Relaxed structures: P63/mmc WSe2(0001) on P-421m BaS3(100)

12 cells of WSe2(0001) on 4 of BaS3(100), with [11-20] along [010]; the film is strained by +4.1% and −2.9% in the plane and +0.2% along its normal. The learned potential PET-MAD placed the film on the substrate, for up to three pairs of terminations. DFT then relaxed up to 6 Å on each side of the interface, with the rest of the substrate held and the rest of the film rigid, and the same atoms of each slab alone.

The interface (24 Ba, 72 S, 96 Se and 48 W atoms), relaxed in r2SCAN+rVV10:
240
Lattice="0 6.8689 0 -16.6552 0 0 0 0 60.48" pbc="T T F"
S -14.52 1.434 7.344
S -10.356 1.434 7.344
S -6.192 1.434 7.344
S -2.028 1.434 7.344
S -13.4 0.137 8.48
S -9.236 0.137 8.48
S -5.072 0.137 8.48
S -0.908 0.137 8.48
Ba -12.511 3.363 8.815
Ba -8.347 3.363 8.815
Ba -4.184 3.363 8.815
Ba -0.02 3.363 8.815
S -14.518 5.71 9.73
S -10.354 5.71 9.73
S -6.19 5.71 9.73
S -2.027 5.71 9.73
S -14.668 2.168 10.886
S -10.504 2.168 10.886
S -6.34 2.168 10.886
S -2.176 2.168 10.886
Ba -12.519 6.821 12.045
Ba -8.355 6.821 12.045
Ba -4.191 6.821 12.045
Ba -0.027 6.821 12.045
S -15.799 3.409 12.113
S -11.635 3.409 12.113
S -7.471 3.409 12.113
S -3.308 3.409 12.113
S -14.669 4.665 13.306
S -10.505 4.665 13.306
S -6.341 4.665 13.306
S -2.177 4.665 13.306
S -14.478 1.231 14.279
S -10.314 1.231 14.279
S -6.15 1.231 14.279
S -1.987 1.231 14.279
S -13.355 0 15.509
S -9.191 0 15.509
S -5.028 0 15.509
S -0.864 0 15.509
Ba -12.491 3.434 15.509
Ba -8.328 3.434 15.509
Ba -4.164 3.434 15.509
Ba 0 3.434 15.509
S -14.478 5.638 16.74
S -10.314 5.638 16.74
S -6.15 5.638 16.74
S -1.987 5.638 16.74
S -14.669 2.204 17.713
S -10.505 2.204 17.713
S -6.341 2.204 17.713
S -2.177 2.204 17.713
Ba -12.491 0 18.944
Ba -8.328 0 18.944
Ba -4.164 0 18.944
Ba 0 0 18.944
S -15.792 3.434 18.944
S -11.628 3.434 18.944
S -7.464 3.434 18.944
S -3.3 3.434 18.944
S -14.669 4.665 20.174
S -10.505 4.665 20.174
S -6.341 4.665 20.174
S -2.177 4.665 20.174
S -14.478 1.231 21.147
S -10.314 1.231 21.147
S -6.15 1.231 21.147
S -1.987 1.231 21.147
S -5.022 6.846 22.344
S -0.853 6.851 22.349
Ba -16.632 3.393 22.414
Ba -12.473 3.399 22.439
Ba -8.316 3.407 22.416
Ba -4.143 3.4 22.404
S -13.355 6.856 22.365
S -9.187 6.857 22.36
S -14.482 5.621 23.604
S -10.316 5.633 23.605
S -6.15 5.619 23.582
S -1.978 5.61 23.581
S -6.349 2.221 24.627
S -2.135 2.195 24.597
S -14.662 2.237 24.699
S -10.473 2.273 24.719
Ba -4.146 6.837 25.649
S -3.344 3.474 25.744
Ba -12.495 6.835 25.698
Ba -8.299 6.809 25.691
Ba -0.009 6.782 25.705
S -15.8 3.53 25.916
S -7.416 3.534 25.886
S -11.589 3.565 25.96
S -2.242 4.701 26.978
S -6.197 4.794 26.958
S -14.654 4.803 27.063
S -10.464 4.91 27.052
Se -12.926 1.622 29.961
Se -7.385 1.625 29.964
Se -1.824 1.632 29.961
Se -15.715 3.336 29.972
Se -10.156 3.32 29.982
Se -4.596 3.348 29.95
Se -12.918 5.059 29.97
Se -7.405 5.06 29.992
Se -1.808 5.083 30.005
Se -15.71 6.784 29.972
Se -10.152 6.774 29.976
Se -4.601 6.776 29.954
W -16.608 1.629 31.636
W -11.056 1.618 31.638
W -5.501 1.632 31.614
W -13.833 3.343 31.618
W -8.284 3.336 31.637
W -2.725 3.352 31.621
W -11.048 5.047 31.63
W -16.593 5.06 31.641
W -5.506 5.054 31.613
W -13.827 6.776 31.624
W -8.279 6.779 31.641
W -2.726 6.789 31.632
Se -12.938 1.625 33.282
Se -7.369 1.626 33.287
Se -1.833 1.637 33.287
Se -15.7 3.34 33.293
Se -10.158 3.334 33.298
Se -4.604 3.346 33.274
Se -12.932 5.056 33.281
Se -7.375 5.056 33.291
Se -1.828 5.067 33.291
Se -15.7 6.781 33.29
Se -10.158 6.769 33.293
Se -4.612 6.778 33.272
Se -16.51 1.632 36.502
Se -10.959 1.632 36.502
Se -5.407 1.632 36.502
Se -13.734 3.349 36.502
Se -8.183 3.349 36.502
Se -2.631 3.349 36.502
Se -16.51 5.067 36.502
Se -10.959 5.067 36.502
Se -5.407 5.067 36.502
Se -13.734 6.784 36.502
Se -8.183 6.784 36.502
Se -2.631 6.784 36.502
W -12.837 1.632 38.161
W -7.285 1.632 38.161
W -1.733 1.632 38.161
W -15.613 3.349 38.161
W -10.061 3.349 38.161
W -4.509 3.349 38.161
W -12.837 5.066 38.161
W -7.285 5.066 38.161
W -1.733 5.066 38.161
W -15.613 6.784 38.161
W -10.061 6.784 38.161
W -4.509 6.784 38.161
Se -16.511 1.632 39.821
Se -10.96 1.632 39.821
Se -5.408 1.632 39.821
Se -13.736 3.35 39.821
Se -8.184 3.35 39.821
Se -2.632 3.35 39.821
Se -16.511 5.067 39.821
Se -10.96 5.067 39.821
Se -5.408 5.067 39.821
Se -13.736 6.784 39.821
Se -8.184 6.784 39.821
Se -2.632 6.784 39.821
Se -12.835 1.63 43.055
Se -7.283 1.63 43.055
Se -1.731 1.63 43.055
Se -15.611 3.347 43.055
Se -10.059 3.347 43.055
Se -4.507 3.347 43.055
Se -12.835 5.064 43.055
Se -7.283 5.064 43.055
Se -1.731 5.064 43.055
Se -15.611 6.781 43.055
Se -10.059 6.781 43.055
Se -4.507 6.781 43.055
W -16.509 1.63 44.713
W -10.957 1.63 44.713
W -5.405 1.63 44.713
W -13.733 3.348 44.713
W -8.181 3.348 44.713
W -2.629 3.348 44.713
W -16.509 5.065 44.713
W -10.957 5.065 44.713
W -5.405 5.065 44.713
W -13.733 6.782 44.713
W -8.181 6.782 44.713
W -2.629 6.782 44.713
Se -12.835 1.63 46.372
Se -7.283 1.63 46.372
Se -1.731 1.63 46.372
Se -15.611 3.347 46.372
Se -10.059 3.347 46.372
Se -4.507 3.347 46.372
Se -12.835 5.064 46.372
Se -7.283 5.064 46.372
Se -1.731 5.064 46.372
Se -15.611 6.781 46.372
Se -10.059 6.781 46.372
Se -4.507 6.781 46.372
Se -16.501 1.637 49.711
Se -10.949 1.637 49.711
Se -5.398 1.637 49.711
Se -13.725 3.354 49.711
Se -8.173 3.354 49.711
Se -2.622 3.354 49.711
Se -16.501 5.072 49.711
Se -10.949 5.072 49.711
Se -5.398 5.072 49.711
Se -13.725 6.789 49.711
Se -8.173 6.789 49.711
Se -2.622 6.789 49.711
W -12.829 1.638 51.364
W -7.277 1.638 51.364
W -1.725 1.638 51.364
W -15.605 3.355 51.364
W -10.053 3.355 51.364
W -4.501 3.355 51.364
W -12.829 5.072 51.364
W -7.277 5.072 51.364
W -1.725 5.072 51.364
W -15.605 6.789 51.364
W -10.053 6.789 51.364
W -4.501 6.789 51.364
Se -16.507 1.637 53.021
Se -10.955 1.637 53.021
Se -5.403 1.637 53.021
Se -13.731 3.354 53.021
Se -8.179 3.354 53.021
Se -2.627 3.354 53.021
Se -16.507 5.072 53.021
Se -10.955 5.072 53.021
Se -5.403 5.072 53.021
Se -13.731 6.789 53.021
Se -8.179 6.789 53.021
Se -2.627 6.789 53.021

The strained slab of P63/mmc WSe2(0001) alone (96 Se and 48 W atoms), relaxed in r2SCAN+rVV10:
144
Lattice="0 6.8689 0 -16.6552 0 0 0 0 38.4" pbc="T T F"
Se -12.935 1.607 7.642
Se -7.384 1.607 7.641
Se -1.832 1.607 7.642
Se -15.71 3.324 7.642
Se -10.159 3.324 7.641
Se -4.607 3.324 7.641
Se -12.935 5.041 7.642
Se -7.383 5.041 7.641
Se -1.832 5.041 7.642
Se -15.711 6.758 7.642
Se -10.159 6.759 7.641
Se -4.607 6.758 7.641
W -16.61 1.607 9.299
W -11.058 1.607 9.299
W -5.506 1.607 9.298
W -13.834 3.324 9.299
W -8.282 3.324 9.299
W -2.731 3.324 9.299
W -16.61 5.041 9.299
W -11.058 5.041 9.298
W -5.506 5.041 9.299
W -13.834 6.758 9.299
W -8.282 6.758 9.299
W -2.731 6.758 9.299
Se -12.935 1.607 10.957
Se -7.383 1.607 10.957
Se -1.832 1.607 10.957
Se -15.711 3.324 10.957
Se -10.159 3.324 10.957
Se -4.608 3.324 10.957
Se -12.934 5.041 10.956
Se -7.383 5.041 10.957
Se -1.832 5.041 10.957
Se -15.711 6.758 10.956
Se -10.159 6.758 10.957
Se -4.608 6.758 10.957
Se -16.603 1.598 14.267
Se -11.051 1.598 14.267
Se -5.499 1.598 14.267
Se -13.827 3.315 14.267
Se -8.275 3.315 14.267
Se -2.723 3.315 14.267
Se -16.603 5.032 14.267
Se -11.051 5.032 14.267
Se -5.499 5.032 14.267
Se -13.827 6.75 14.267
Se -8.275 6.75 14.267
Se -2.723 6.75 14.267
W -12.929 1.598 15.926
W -7.377 1.598 15.926
W -1.826 1.598 15.926
W -15.705 3.315 15.926
W -10.153 3.315 15.926
W -4.602 3.315 15.926
W -12.929 5.032 15.926
W -7.377 5.032 15.926
W -1.826 5.032 15.926
W -15.705 6.749 15.926
W -10.153 6.749 15.926
W -4.602 6.749 15.926
Se -16.604 1.598 17.586
Se -11.052 1.598 17.586
Se -5.5 1.598 17.586
Se -13.828 3.315 17.586
Se -8.276 3.315 17.586
Se -2.724 3.315 17.586
Se -16.604 5.033 17.586
Se -11.052 5.033 17.586
Se -5.5 5.033 17.586
Se -13.828 6.75 17.586
Se -8.276 6.75 17.586
Se -2.724 6.75 17.586
Se -12.927 1.595 20.82
Se -7.375 1.595 20.82
Se -1.824 1.595 20.82
Se -15.703 3.312 20.82
Se -10.151 3.312 20.82
Se -4.6 3.312 20.82
Se -12.927 5.03 20.82
Se -7.375 5.03 20.82
Se -1.824 5.03 20.82
Se -15.703 6.747 20.82
Se -10.151 6.747 20.82
Se -4.6 6.747 20.82
W -16.601 1.596 22.478
W -11.049 1.596 22.478
W -5.497 1.596 22.478
W -13.825 3.313 22.478
W -8.273 3.313 22.478
W -2.721 3.313 22.478
W -16.601 5.03 22.478
W -11.049 5.03 22.478
W -5.497 5.03 22.478
W -13.825 6.748 22.478
W -8.273 6.748 22.478
W -2.721 6.748 22.478
Se -12.927 1.595 24.137
Se -7.375 1.595 24.137
Se -1.824 1.595 24.137
Se -15.703 3.312 24.137
Se -10.151 3.312 24.137
Se -4.599 3.312 24.137
Se -12.927 5.03 24.137
Se -7.375 5.03 24.137
Se -1.824 5.03 24.137
Se -15.703 6.747 24.137
Se -10.151 6.747 24.137
Se -4.599 6.747 24.137
Se -16.593 1.603 27.476
Se -11.042 1.603 27.476
Se -5.49 1.603 27.476
Se -13.818 3.32 27.476
Se -8.266 3.32 27.476
Se -2.714 3.32 27.476
Se -16.593 5.037 27.476
Se -11.042 5.037 27.476
Se -5.49 5.037 27.476
Se -13.818 6.755 27.476
Se -8.266 6.755 27.476
Se -2.714 6.755 27.476
W -12.921 1.603 29.128
W -7.369 1.603 29.128
W -1.818 1.603 29.128
W -15.697 3.32 29.128
W -10.145 3.32 29.128
W -4.594 3.32 29.128
W -12.921 5.038 29.128
W -7.369 5.038 29.128
W -1.818 5.038 29.128
W -15.697 6.755 29.128
W -10.145 6.755 29.128
W -4.594 6.755 29.128
Se -16.599 1.603 30.786
Se -11.047 1.603 30.786
Se -5.496 1.603 30.786
Se -13.823 3.32 30.786
Se -8.271 3.32 30.786
Se -2.72 3.32 30.786
Se -16.599 5.037 30.786
Se -11.047 5.037 30.786
Se -5.496 5.037 30.786
Se -13.823 6.754 30.786
Se -8.271 6.754 30.786
Se -2.72 6.754 30.786
